Relaxed structures: Pm-3m NiAl(110) on C2/m TaSb2(20-1)

9 cells of NiAl(110) on 4 of TaSb2(20-1), with [1-1-2] along [010]; the film is strained by +4.9% and −2.5% in the plane and −0.9% along its normal. The learned potential PET-MAD placed the film on the substrate, for up to three pairs of terminations. DFT then relaxed up to 6 Å on each side of the interface, with the rest of the substrate held and the rest of the film rigid, and the same atoms of each slab alone.

The interface (54 Al, 54 Ni, 48 Sb and 24 Ta atoms), relaxed in r2SCAN+rVV10:
180
Lattice="-7.3437 0 0 0 -14.4683 0 0 0 38.4" pbc="T T F"
Sb -3.677 -7.962 6.535
Sb -0.006 -7.962 6.535
Sb -5.513 -0.728 6.535
Sb -1.842 -0.728 6.535
Sb -3.676 -12.014 6.784
Sb -0.004 -12.014 6.784
Sb -5.512 -4.779 6.784
Sb -1.84 -4.779 6.784
Ta -5.514 -9.907 7.65
Ta -1.842 -9.907 7.65
Ta -3.678 -2.673 7.65
Ta -0.006 -2.673 7.65
Ta -3.675 -14.312 8.713
Ta -0.004 -14.312 8.713
Ta -5.511 -7.077 8.713
Ta -1.839 -7.077 8.713
Sb -5.513 -12.23 9.259
Sb -1.841 -12.23 9.259
Sb -3.677 -4.996 9.259
Sb -0.005 -4.996 9.259
Sb -3.675 -9.118 9.684
Sb -0.003 -9.118 9.684
Sb -5.51 -1.884 9.684
Sb -1.839 -1.884 9.684
Sb -5.508 -7.261 11.627
Sb -1.836 -7.261 11.627
Sb -3.672 -0.027 11.627
Sb 0 -0.027 11.627
Sb -5.508 -11.389 11.949
Sb -1.836 -11.389 11.949
Sb -3.672 -4.155 11.949
Sb 0 -4.155 11.949
Ta -3.672 -9.311 12.586
Ta 0 -9.311 12.586
Ta -5.508 -2.077 12.586
Ta -1.836 -2.077 12.586
Ta -5.508 -13.666 13.733
Ta -1.836 -13.666 13.733
Ta -3.672 -6.432 13.733
Ta 0 -6.432 13.733
Sb -3.672 -11.588 14.371
Sb 0 -11.588 14.371
Sb -5.508 -4.354 14.371
Sb -1.836 -4.354 14.371
Sb -5.508 -8.482 14.692
Sb -1.836 -8.482 14.692
Sb -3.672 -1.248 14.692
Sb 0 -1.248 14.692
Sb -5.515 -13.84 16.685
Sb -1.827 -13.826 16.682
Sb -7.336 -6.608 16.702
Sb -3.676 -6.59 16.693
Sb -3.69 -10.776 17.048
Sb -5.497 -3.522 17.042
Sb -7.342 -10.761 17.064
Sb -1.827 -3.54 17.053
Ta -1.855 -8.682 17.598
Ta -3.655 -1.431 17.616
Ta -0.002 -1.445 17.614
Ta -5.498 -8.673 17.654
Ta -3.695 -13.058 18.8
Ta -7.336 -12.996 18.83
Ta -5.491 -5.762 18.825
Ta -1.825 -5.786 18.834
Sb -5.488 -10.961 19.617
Sb -1.919 -10.984 19.575
Sb -3.651 -7.787 19.646
Sb -0.006 -3.741 19.56
Sb -3.645 -3.642 19.583
Sb -5.531 -0.638 19.646
Sb -0.036 -7.895 19.654
Sb -1.77 -0.535 19.66
Ni -0.623 -13.93 21.819
Al -5.589 -13.11 21.801
Ni -3.212 -12.243 21.79
Al -0.551 -11.528 21.868
Al -0.786 -6.637 21.945
Al -3.213 -5.109 21.937
Ni -0.802 -4.263 21.913
Al -5.613 -3.512 21.887
Al -3.268 -0.2 21.947
Al -3.136 -9.855 21.964
Ni -0.611 -9.067 21.976
Al -5.603 -8.29 22.018
Ni -5.611 -5.909 21.999
Ni -3.22 -2.68 21.997
Al -0.728 -1.879 21.979
Ni -5.539 -10.671 22.084
Ni -3.213 -7.504 22.053
Ni -5.62 -1.104 22.067
Al -1.929 -13.106 23.813
Ni -1.874 -10.723 23.848
Ni -4.469 -13.93 23.92
Ni -6.755 -12.297 23.892
Al -4.309 -11.537 23.918
Al -1.911 -8.298 23.937
Ni -6.843 -7.442 23.942
Ni -1.99 -5.875 23.914
Al -6.876 -5.055 23.893
Ni -4.43 -4.287 23.937
Al -1.963 -3.461 23.925
Ni -6.8 -2.655 23.921
Ni -1.987 -1.033 23.882
Al -6.884 -0.232 23.917
Al -6.832 -9.884 23.956
Ni -4.381 -9.119 23.976
Al -4.412 -6.686 23.966
Al -4.383 -1.873 23.962
Ni -0.731 -13.898 25.904
Al -5.617 -13.109 25.928
Ni -3.151 -12.332 25.905
Al -0.706 -11.505 25.9
Ni -5.574 -10.694 25.916
Al -3.125 -9.919 25.917
Ni -0.698 -9.079 25.935
Al -5.617 -8.283 25.94
Ni -3.18 -7.511 25.931
Al -0.741 -6.668 25.924
Ni -5.645 -5.868 25.909
Al -3.174 -5.082 25.926
Ni -0.717 -4.251 25.913
Al -5.625 -3.465 25.936
Ni -3.179 -2.676 25.94
Al -0.735 -1.846 25.904
Ni -5.636 -1.052 25.936
Al -3.171 -0.252 25.909
Ni -4.391 -13.915 27.931
Al -1.944 -13.111 27.922
Ni -6.839 -12.308 27.931
Al -4.392 -11.504 27.922
Ni -1.943 -10.7 27.931
Al -6.84 -9.896 27.922
Ni -4.391 -9.093 27.931
Al -1.944 -8.289 27.922
Ni -6.839 -7.485 27.931
Al -4.392 -6.681 27.922
Ni -1.943 -5.878 27.931
Al -6.84 -5.073 27.922
Ni -4.391 -4.27 27.931
Al -1.944 -3.466 27.922
Ni -6.839 -2.663 27.931
Al -4.392 -1.858 27.922
Ni -1.943 -1.055 27.931
Al -6.84 -0.251 27.922
Ni -0.72 -13.914 29.877
Al -5.616 -13.11 29.93
Ni -3.168 -12.307 29.877
Al -0.72 -11.503 29.93
Ni -5.616 -10.699 29.877
Al -3.168 -9.895 29.93
Ni -0.72 -9.092 29.877
Al -5.616 -8.287 29.93
Ni -3.168 -7.484 29.877
Al -0.72 -6.68 29.93
Ni -5.616 -5.877 29.877
Al -3.168 -5.072 29.93
Ni -0.72 -4.269 29.877
Al -5.616 -3.465 29.93
Ni -3.168 -2.661 29.877
Al -0.72 -1.857 29.93
Ni -5.616 -1.054 29.877
Al -3.168 -0.25 29.93
Ni -4.389 -13.911 31.823
Ni -6.837 -12.303 31.823
Ni -1.941 -10.695 31.823
Ni -4.389 -9.088 31.823
Ni -6.837 -7.48 31.823
Ni -1.941 -5.873 31.823
Ni -4.389 -4.265 31.823
Ni -6.837 -2.657 31.823
Ni -1.941 -1.05 31.823
Al -1.943 -13.106 31.965
Al -4.391 -11.498 31.965
Al -6.839 -9.891 31.965
Al -1.943 -8.283 31.965
Al -4.391 -6.676 31.965
Al -6.839 -5.068 31.965
Al -1.943 -3.461 31.965
Al -4.391 -1.853 31.965
Al -6.839 -0.245 31.965

The strained slab of Pm-3m NiAl(110) alone (54 Al and 54 Ni atoms), relaxed in r2SCAN+rVV10:
108
Lattice="-7.3437 0 0 0 -14.4683 0 0 0 24" pbc="T T F"
Al -5.614 -13.113 6.914
Al -0.718 -11.506 6.914
Al -3.166 -9.898 6.914
Al -5.614 -8.291 6.914
Al -0.718 -6.683 6.914
Al -3.166 -5.075 6.914
Al -5.614 -3.468 6.914
Al -0.718 -1.86 6.914
Al -3.166 -0.253 6.914
Ni -0.718 -13.917 7.107
Ni -3.166 -12.309 7.107
Ni -5.614 -10.702 7.107
Ni -0.718 -9.094 7.107
Ni -3.165 -7.487 7.107
Ni -5.614 -5.879 7.107
Ni -0.718 -4.272 7.107
Ni -3.166 -2.664 7.107
Ni -5.613 -1.056 7.107
Ni -4.39 -13.917 9.009
Al -1.942 -13.114 8.983
Ni -6.838 -12.31 9.009
Al -4.39 -11.506 8.983
Ni -1.942 -10.702 9.009
Al -6.838 -9.899 8.984
Ni -4.39 -9.095 9.009
Al -1.942 -8.291 8.983
Ni -6.838 -7.487 9.009
Al -4.39 -6.683 8.983
Ni -1.942 -5.88 9.009
Al -6.838 -5.076 8.983
Ni -4.39 -4.272 9.009
Al -1.942 -3.468 8.983
Ni -6.838 -2.664 9.009
Al -4.39 -1.861 8.983
Ni -1.942 -1.057 9.009
Al -6.838 -0.253 8.983
Ni -0.718 -13.918 10.98
Al -5.614 -13.114 10.993
Ni -3.167 -12.31 10.98
Al -0.718 -11.506 10.994
Ni -5.614 -10.703 10.98
Al -3.166 -9.899 10.993
Ni -0.718 -9.095 10.98
Al -5.614 -8.291 10.993
Ni -3.166 -7.487 10.98
Al -0.718 -6.684 10.993
Ni -5.614 -5.88 10.98
Al -3.166 -5.076 10.993
Ni -0.718 -4.272 10.98
Al -5.614 -3.469 10.993
Ni -3.166 -2.665 10.98
Al -0.718 -1.861 10.994
Ni -5.614 -1.057 10.98
Al -3.166 -0.253 10.994
Ni -4.39 -13.918 13.001
Al -1.943 -13.114 12.992
Ni -6.838 -12.311 13.001
Al -4.391 -11.507 12.992
Ni -1.942 -10.703 13.001
Al -6.838 -9.899 12.992
Ni -4.39 -9.096 13.001
Al -1.943 -8.292 12.992
Ni -6.838 -7.488 13.001
Al -4.391 -6.684 12.992
Ni -1.942 -5.88 13.001
Al -6.838 -5.076 12.992
Ni -4.39 -4.273 13.001
Al -1.943 -3.469 12.992
Ni -6.838 -2.665 13.001
Al -4.391 -1.861 12.992
Ni -1.942 -1.058 13.001
Al -6.838 -0.254 12.992
Ni -0.719 -13.917 14.948
Ni -3.167 -12.31 14.948
Ni -5.615 -10.702 14.948
Ni -0.719 -9.095 14.948
Ni -3.167 -7.487 14.948
Ni -5.615 -5.879 14.948
Ni -0.719 -4.272 14.948
Ni -3.167 -2.664 14.948
Ni -5.615 -1.057 14.948
Al -5.615 -13.113 15
Al -0.719 -11.506 15
Al -3.167 -9.898 15
Al -5.615 -8.29 15
Al -0.719 -6.683 15
Al -3.167 -5.075 15
Al -5.615 -3.468 15
Al -0.719 -1.86 15
Al -3.167 -0.253 15
Ni -4.388 -13.913 16.894
Ni -6.836 -12.306 16.894
Ni -1.94 -10.698 16.894
Ni -4.388 -9.091 16.894
Ni -6.836 -7.483 16.894
Ni -1.94 -5.875 16.894
Ni -4.388 -4.268 16.894
Ni -6.836 -2.66 16.894
Ni -1.94 -1.053 16.894
Al -1.942 -13.109 17.036
Al -4.39 -11.501 17.036
Al -6.838 -9.894 17.036
Al -1.942 -8.286 17.036
Al -4.39 -6.679 17.036
Al -6.838 -5.071 17.036
Al -1.942 -3.463 17.036
Al -4.39 -1.856 17.036
Al -6.838 -0.248 17.036
